Relaxed structures from a DFT study of N on O's site in amorphous In-Ga-Zn oxide (In:Ga:Zn = 2:1:2)

They can include metastable forms and reference structures, such as a clean host or a free molecule. Learned potentials proposed many of the starting structures, and made any amorphous part.

A periodic cell (Ga14In28NO90Zn28, charge -1), relaxed in HSE06:
161
Lattice="12.7405 0 0 0 12.7405 0 0 0 12.7405" pbc="T T T"
O 6.038 7.284 0.15
Ga 3.235 1.403 0.218
Ga 8.127 11.718 0.269
O 2.247 12.549 0.365
O 1.317 9.593 0.53
O 12.64 3.614 0.724
In 1.683 4.795 0.688
In 11.043 5.363 0.71
O 11.957 11.995 0.652
O 3.083 3.167 0.984
O 0.368 6.455 1.011
O 9.733 7.195 1.042
Ga 8.313 2.52 1.088
Zn 4.334 7.731 1.065
O 7.812 0.546 1.241
O 10.112 1.85 1.263
In 4.876 4.31 1.342
In 7.724 6.502 1.302
O 3.457 5.972 1.4
O 9.418 10.934 1.38
O 8.995 4.365 1.586
In 5.839 0.643 1.848
O 6.474 2.745 1.822
In 0.241 10.684 1.976
O 7.606 8.555 2.107
In 10.222 0.044 2.247
O 3.791 0.987 2.212
In 9.639 8.981 2.179
O 6.378 5.43 2.413
O 11.775 8.943 2.427
O 4.521 8.663 2.729
In 12.554 3.371 2.819
O 11.381 5.157 2.76
Zn 12.73 7.072 2.822
O 1.657 4.387 2.983
O 5.408 11.632 2.991
Zn 3.416 12.03 3.08
O 0.906 1.653 3.212
In 2.796 2.519 3.25
Ga 9.769 4.148 3.316
O 1.913 10.809 3.312
O 11.665 11.733 3.346
Ga 6.664 3.869 3.388
In 6.282 9.515 3.373
O 4.544 3.737 3.491
In 3.017 5.886 3.457
O 1.777 7.515 3.6
Zn 2.893 9.092 3.583
O 8.273 3.042 3.807
O 9.071 0.13 4.011
O 10.964 2.783 3.996
Zn 0.033 0.276 4.122
O 9.58 9.187 4.311
Zn 11.536 9.174 4.471
O 9.48 5.489 4.634
O 12.22 7.242 4.705
Zn 9.049 11.087 4.662
O 7.1 10.728 4.889
O 6.58 8.023 5.021
O 3.499 12.376 5.048
O 6.051 1.441 5.138
O 6.5 4.391 5.195
In 8.179 1.474 5.27
O 3.784 5.937 5.281
In 5.546 12.12 5.306
O 2.82 2.578 5.447
Ga 11.018 6.117 5.439
In 4.823 3.091 5.627
Zn 1.161 7.937 5.557
O 2.875 9.108 5.653
O 0.097 9.835 5.685
In 1.993 11.068 5.654
Zn 11.09 2.94 5.886
Zn 8.344 4.558 5.949
In 5.772 6.242 5.886
In 8.507 8.038 5.858
O 0.53 12.642 5.912
O 11.773 4.753 6.354
O 9.932 11.234 6.423
O 9.209 2.871 6.523
O 10.319 7.409 6.575
Zn 5.978 9.201 6.641
In 1.586 1.529 6.688
Zn 2.936 5.561 6.932
O 7.762 6.187 6.888
O 7.566 0.12 7.056
O 5.375 10.929 7.054
In 11.868 11.031 7.105
O 12.445 2.407 7.183
O 4.68 4.449 7.234
O 5.086 7.565 7.303
O 7.867 9.368 7.393
Ga 8.386 11.188 7.403
O 1.843 7.326 7.483
Ga 2.719 8.962 7.579
N 2.178 10.796 7.786
Ga 12.714 4.266 7.867
O 1.762 4.631 8.105
O 6.895 2.751 8.179
O 4.664 0.641 8.349
Ga 6.456 0.94 8.345
In 11.077 7.666 8.426
Zn 8.854 2.858 8.474
O 11.921 9.457 8.539
In 4.085 11.299 8.601
O 1.789 1.171 8.68
Ga 5.685 4.053 8.691
O 12.1 12.253 8.722
Zn 8.161 6.115 8.792
O 12.197 6.007 8.886
Zn 1.296 12.018 9.032
Ga 5.093 7.427 9.095
O 3.855 9.001 9.081
In 11.822 1.466 9.161
O 8.675 11.121 9.201
O 9.727 1.371 9.332
O 6.288 5.674 9.401
O 9.144 4.512 9.521
In 1.511 6.279 9.474
O 9.301 7.577 9.497
Zn 3.47 1.598 9.594
O 12.315 3.495 9.557
Zn 8.092 9.245 9.551
O 4.714 3.162 9.96
O 3.691 6.468 10.014
O 6.98 0.494 10.086
O 6.362 8.314 10.096
Ga 8.789 12.722 10.089
Zn 12.704 9.825 10.202
Zn 11.238 4.976 10.323
O 1.233 8.047 10.638
O 4.079 11.573 10.658
Zn 3.171 8.29 10.786
O 1.091 11.233 10.834
Zn 1.022 2.958 10.892
Zn 3.686 4.59 10.906
O 12.409 1.458 11.258
O 2.606 1.954 11.287
Ga 8.752 4.258 11.343
O 1.778 4.835 11.259
Zn 5.638 12.44 11.303
Zn 6.289 6.074 11.359
Zn 5.901 2.683 11.569
O 11.38 6.516 11.637
In 9.663 7.729 11.632
O 8.367 9.316 11.667
O 11.357 9.281 11.665
O 9.364 12.24 11.744
O 10.478 3.988 11.891
O 8.201 5.938 11.891
O 7.797 2.867 12.014
In 6.293 9.172 12.024
O 5.269 4.541 12.09
In 2.731 10.783 12.129
Zn 0.522 12.707 12.113
O 4.053 9.087 12.296
Zn 10.719 10.958 12.321
O 5.095 1.16 12.545
In 0.151 8.034 12.459
Zn 11.31 2.32 12.572
O 6.441 11.173 12.602
